Relaxed structures: amorphous In38Zn34Ga28 oxide

A learned potential made each cell by melting and quenching, and DFT then relaxed it at 0 K.

A cell of the glass, with its volume free (Ga12In16O56Zn14), relaxed in r2SCAN+rVV10:
98
Lattice="10.7483 0 0 0 10.7483 0 0 0 10.7483" pbc="T T T"
O 4.089 6.211 0.008
O 5.45 9.966 0.012
In 4.46 4.044 0.127
O 10.551 9.373 0.44
O 1.06 6.42 0.533
Ga 7.419 2.847 0.718
O 6.101 1.626 0.802
O 10.281 4.036 0.779
Ga 7.022 5.91 0.835
In 8.351 8.779 0.77
Zn 10.391 0.53 0.866
O 8.795 6.583 1.188
Zn 1.288 8.285 1.218
O 8.262 0.061 1.447
In 1.405 4.381 1.595
Ga 6.199 10.644 1.606
O 3.175 8.392 1.662
Zn 3.852 1.758 1.932
Zn 3.866 6.631 2.213
O 6.786 8.933 2.246
O 4.619 3.585 2.254
O 7.925 3.813 2.261
O 5.909 6.03 2.315
O 10.38 1.352 2.596
O 2.106 2.577 2.641
O 4.696 0.249 2.732
Ga 9.714 6.415 2.805
O 0.241 7.746 2.85
O 2.601 5.403 3.042
Zn 8.831 0.266 3.288
O 10.616 4.891 3.381
In 9.571 3.064 3.508
In 6.244 4.125 3.477
In 3.558 9.462 3.457
In 6.443 7.561 3.709
Zn 1.251 1.202 3.845
O 1.643 10.047 3.933
O 8.524 7.072 4.023
In 3.237 3.595 4.138
O 4.313 7.624 4.122
O 7.915 1.868 4.161
Ga 0.353 8.797 4.36
Zn 1.353 5.938 4.477
O 9.637 9.909 4.706
O 5.093 3.404 5.094
O 6.609 5.593 5.055
O 10.536 1.964 5.248
O 2.627 1.845 5.326
O 0.896 7.48 5.56
O 6.449 8.584 5.565
O 5.685 0.707 5.711
O 2.025 4.535 5.683
Ga 8.206 6.303 5.707
Ga 7.27 1.596 5.85
Zn 8.172 9.346 5.853
O 9.617 5.151 6.217
Zn 10.266 0.352 6.322
Zn 1.096 2.822 6.263
In 4.575 7.648 6.253
O 3.66 9.508 6.394
O 8.815 7.759 6.747
In 4.135 1.648 6.753
In 5.729 4.516 6.826
O 8.338 0.37 6.9
O 7.409 3.063 7.001
Zn 5.615 10.005 7.033
O 4.176 5.88 7.07
In 10.715 6.735 7.295
Ga 2.727 4.664 7.457
Ga 8.631 4.305 7.584
O 0.321 9.859 7.608
O 7.326 5.668 7.685
O 4.211 3.451 7.921
In 2.342 9.623 7.96
O 1.52 3.22 8.05
O 1.688 6.027 8.229
O 5.633 8.349 8.153
O 5.771 0.831 8.321
O 3.017 0.783 8.447
In 7.615 7.611 8.538
O 9.777 4.404 8.95
In 7.674 0.657 8.959
O 9.788 7.244 9.137
Zn 10.294 9.201 9.247
Ga 2.209 2.239 9.463
O 2.72 8.265 9.493
O 8.322 9.521 9.451
Zn 4.693 0.735 9.896
Ga 2.342 6.319 9.945
Ga 10.205 2.995 10.023
O 8.539 2.121 10.14
O 0.577 1.554 10.162
In 4.756 8.159 10.185
O 2.391 4.253 10.412
Zn 10.089 5.831 10.465
O 6.82 7.389 10.497
O 3.59 2.04 10.734
O 6.561 4.352 10.667

A cell of the glass, with its volume free (Ga12In16O56Zn14), relaxed in r2SCAN+rVV10:
98
Lattice="10.6444 0 0 0 10.6444 0 0 0 10.6444" pbc="T T T"
O 8.052 7.261 0.028
O 4.978 8.989 0.238
Zn 0.726 1.212 0.282
O 7.06 3.971 0.377
O 4.066 4.084 0.594
O 9.548 2.111 0.802
O 10.365 10.224 0.933
Ga 0.087 3.654 0.977
Zn 6.376 7.809 1.049
O 2.364 10.27 1.008
O 1.371 5.144 1.139
In 8.248 5.489 1.329
O 4.912 1.421 1.363
Zn 5.668 3.152 1.509
Zn 0.784 6.934 1.569
Zn 3.603 8.845 1.71
O 1.483 2.487 1.818
O 7.755 9.235 2.015
Zn 8.935 0.524 2.077
In 3.073 1.204 2.305
In 2.857 4.292 2.333
O 6.89 6.598 2.519
Zn 0.921 9.644 2.485
O 9.421 4.087 2.572
O 9.803 6.812 2.746
O 2.039 7.979 2.659
O 4.002 6.007 2.989
O 4.603 9.873 3.017
O 6.175 3.873 3.208
Zn 6.479 10.199 3.208
O 7.466 1.271 3.308
Ga 5.708 5.612 3.525
O 9.997 10.073 3.596
O 3.515 2.781 3.748
In 8.679 8.332 3.746
Zn 8.939 2.598 3.822
Ga 10.196 5.261 3.755
O 2.162 0.075 3.921
O 1.363 5.038 3.898
In 2.607 6.717 4.375
In 5.785 2.291 4.488
O 0.075 2.394 4.642
Ga 3.778 10.122 4.646
O 6.856 8.96 4.828
In 0.447 0.414 5.13
In 1.947 3.303 5.217
O 9.268 5.501 5.314
O 7.836 2.961 5.436
O 5.972 5.889 5.358
O 3.643 8.418 5.388
O 4.807 0.679 5.536
O 3.288 5.032 5.696
Zn 5.55 7.776 5.824
O 9.318 8.255 5.791
Zn 7.653 4.776 6.112
O 1.315 6.95 6.236
O 5.278 3.091 6.352
Ga 10.102 6.725 6.429
O 9.482 0.382 6.494
Ga 4.896 4.878 6.715
In 7.779 9.49 6.718
O 1.427 9.779 6.663
O 1.862 1.723 6.788
Ga 8.348 1.824 6.779
O 0.938 4.326 6.84
Ga 2.481 8.234 6.967
O 6.947 0.71 7.2
Ga 5.305 1.573 7.4
Ga 2.356 5.434 7.398
O 3.788 6.87 7.419
O 6.25 8.231 7.662
O 6.613 5.1 7.763
Ga 2.415 0.295 7.924
Zn 10.406 9.919 7.878
In 0.485 2.753 8.061
O 9.458 6.284 8.091
O 9.066 2.665 8.244
O 3.781 4.355 8.283
O 4.166 0.537 8.456
O 8.879 9.022 8.53
In 7.486 6.819 8.705
O 2.725 8.951 8.725
O 0.914 0.356 9.076
O 1.68 5.936 9.066
In 4.542 7.903 9.075
O 5.976 2.321 9.158
In 5.457 4.379 9.595
Ga 10.59 6.2 9.576
In 8.02 2.31 10.03
O 1.13 3.03 9.96
O 5.657 6.457 10.016
Zn 2.513 4.429 10.066
Zn 1.41 9.279 10.214
In 5.404 0.435 10.275
O 7.49 0.292 10.447
O 0.192 7.8 10.536
O 9.693 4.913 10.561
In 8.826 9.215 10.63

A cell of the glass, with its volume free (Ga12In16O56Zn14), relaxed in r2SCAN+rVV10:
98
Lattice="10.6816 0 0 0 10.6816 0 0 0 10.6816" pbc="T T T"
In 9.991 3.403 0.091
Zn 2.842 4.203 0.228
Ga 0.479 6.544 0.329
O 6.746 0.212 0.475
O 3.086 2.244 0.655
Ga 5.589 6.203 0.721
O 1.233 8.238 0.743
O 3.826 9.926 0.717
Ga 10.4 0.461 0.908
O 6.012 8.003 0.912
In 4.683 1.072 1.341
O 1.665 5.393 1.339
O 8.989 9.818 1.365
O 0.217 2.227 1.542
Ga 7.081 3.581 1.493
O 6.792 5.342 1.849
O 10.006 6.928 1.81
O 8.878 3.752 2.022
Ga 7.513 0.005 2.22
O 5.94 2.443 2.305
O 4.381 6.54 2.275
In 4.524 8.67 2.344
In 1.981 2.537 2.563
In 0.225 8.617 2.601
O 0.578 10.644 2.557
Ga 2.808 5.704 2.773
In 8.765 5.71 2.864
O 5.839 10.293 2.896
O 3.365 3.971 3.043
O 3.511 1.228 3.25
Zn 9.788 2.367 3.21
O 2.481 8.681 3.254
O 8.343 1.127 3.361
Zn 2.24 10.538 3.658
O 7.56 7.053 3.821
Zn 5.76 6.402 3.869
In 4.864 2.841 4.081
O 0.603 2.852 4.357
O 4.987 8.191 4.451
O 2.523 6.186 4.552
O 9.923 5.577 4.653
O 10.279 8.584 4.703
Zn 5.628 10.022 4.918
O 5.463 4.801 4.993
Zn 3.206 8.063 5.018
Ga 7.802 1.439 5.124
O 7.945 3.361 5.119
O 5.964 1.452 5.329
O 1.586 0.142 5.48
In 8.299 7.735 5.577
In 0.681 6.738 5.65
O 7.474 9.644 5.687
Ga 10.528 10.137 5.707
O 3.529 2.925 5.8
O 9.44 0.973 5.864
In 9.849 3.917 5.909
In 1.629 2.158 6.148
In 3.571 5.014 6.102
Ga 6.883 4.466 6.36
O 2.026 8.175 6.516
O 1.47 5.001 6.714
O 6.961 6.478 6.789
O 4.674 10.291 6.763
O 9.742 7.112 7.028
Zn 2.636 10.064 7.157
In 4.742 1.718 7.253
O 0.085 2.765 7.435
Zn 6.664 9.991 7.369
O 5.597 3.671 7.512
O 8.454 4.369 7.487
O 4.161 6.402 7.588
O 10.659 9.992 7.586
O 2.667 1.314 7.858
O 7.614 0.826 8.135
In 9.685 1.089 8.097
Ga 5.79 7.036 8.125
Zn 2.666 7.361 8.253
Zn 10.574 8.295 8.429
Zn 0.894 4.829 8.518
In 8.585 6.094 8.626
O 6.151 8.764 8.8
O 3.005 9.151 8.967
O 1.082 6.781 9.149
O 5.173 1.22 9.339
Zn 5.776 4.23 9.313
Zn 4.712 9.994 9.416
O 6.616 6.095 9.539
O 9.028 7.96 9.547
Zn 2.133 1.756 9.652
Ga 7.059 1.45 9.775
O 1.306 3.538 9.834
O 9.902 5.307 10.101
O 9.281 1.48 10.201
O 1.011 0.211 10.264
O 7.135 3.21 10.356
O 4.485 5.002 10.513
In 7.578 8.84 10.598
Ga 2.174 9.513 10.591

A cell of the glass, with its volume free (Ga11In17O57Zn15), relaxed in r2SCAN+rVV10:
100
Lattice="10.7766 0 0 0 10.7766 0 0 0 10.7766" pbc="T T T"
O 10.26 4.268 0.237
O 1.666 1.891 0.421
O 5.409 5.655 0.352
O 8.179 6.152 0.54
O 8.001 2.654 0.592
O 6.736 8.44 0.554
O 2.725 5.01 0.733
Ga 9.71 7.305 0.664
O 3.687 7.863 0.785
Ga 8.535 4.366 0.95
In 0.469 0.221 0.95
Zn 6.219 1.956 0.967
O 4.697 3.106 1.07
Ga 0.911 4.942 1.203
Zn 3.343 1.749 1.312
O 4.158 10.659 1.294
O 9.578 9.076 1.422
O 0.337 6.677 1.628
Ga 2.937 9.207 1.694
In 4.527 4.919 2.202
Ga 7.09 7.726 2.278
O 1.277 9.68 2.35
In 8.631 2.005 2.6
O 10.487 1.197 2.725
O 6.664 1.312 2.776
O 8.396 4.134 2.781
O 1.132 4.264 2.905
Zn 5.358 10.594 3.04
O 6.12 6.281 3.061
O 8.705 7.3 3.065
O 2.62 1.488 3.225
Ga 10.196 8.602 3.192
Zn 0.889 2.531 3.534
O 6.328 8.941 3.462
O 3.646 9.267 3.514
O 3.376 5.939 3.707
Zn 2.131 10.403 3.995
O 4.922 3.616 4.074
In 4.692 7.603 4.119
In 8.073 5.64 4.21
In 1.159 5.846 4.231
O 9.266 9.73 4.347
Ga 3.797 2.16 4.422
O 0.66 7.833 4.362
Zn 10.133 0.572 4.845
O 5.067 0.811 4.788
O 8.584 1.88 4.819
In 6.603 2.399 4.871
Zn 7.669 8.898 4.928
O 10.042 5.23 5.065
O 0.326 2.343 5.407
O 7.414 4.212 5.647
O 1.125 10.583 5.563
In 3.857 4.954 5.679
O 3.071 2.868 5.945
O 4.839 6.849 6.007
O 7.959 7.13 5.952
In 9.488 3.421 6.144
Zn 1.063 8.697 6.056
O 1.975 5.756 6.204
O 6.396 9.32 6.438
Ga 5.41 0.043 6.54
Zn 1.71 1.498 6.486
Zn 9.826 6.485 6.523
O 3.715 0.474 7.098
O 6.262 1.65 7.053
O 10.228 8.242 7.208
O 4.977 4.372 7.347
Zn 4.399 2.452 7.427
In 6.979 5.09 7.525
O 2.286 8.51 7.621
O 9.132 5.096 7.741
In 8.036 8.491 7.678
In 4.426 7.643 7.824
O 9.249 2.408 8.06
Zn 1.839 5.518 8.09
O 1.259 0.988 8.344
O 8.388 10.425 8.409
Zn 10.116 0.714 8.547
O 1.105 3.816 8.581
O 6.615 7.016 8.581
In 2.833 10.288 8.691
In 7.404 1.785 8.895
O 3.664 6.048 8.992
In 0.505 8.358 9.016
O 4.691 9.332 8.972
Zn 10.018 4.033 9.104
O 3.705 2.464 9.25
O 6.756 3.789 9.234
Ga 1.86 2.439 9.461
O 1.143 6.545 9.702
In 4.725 4.21 9.77
O 9.277 8.119 9.769
O 1.585 9.668 10.295
O 6.607 0.483 10.44
Ga 6.651 6.757 10.41
O 9.738 0.655 10.464
Ga 2.812 6.617 10.579
In 8.333 9.939 10.59
Zn 5.265 9.775 10.718
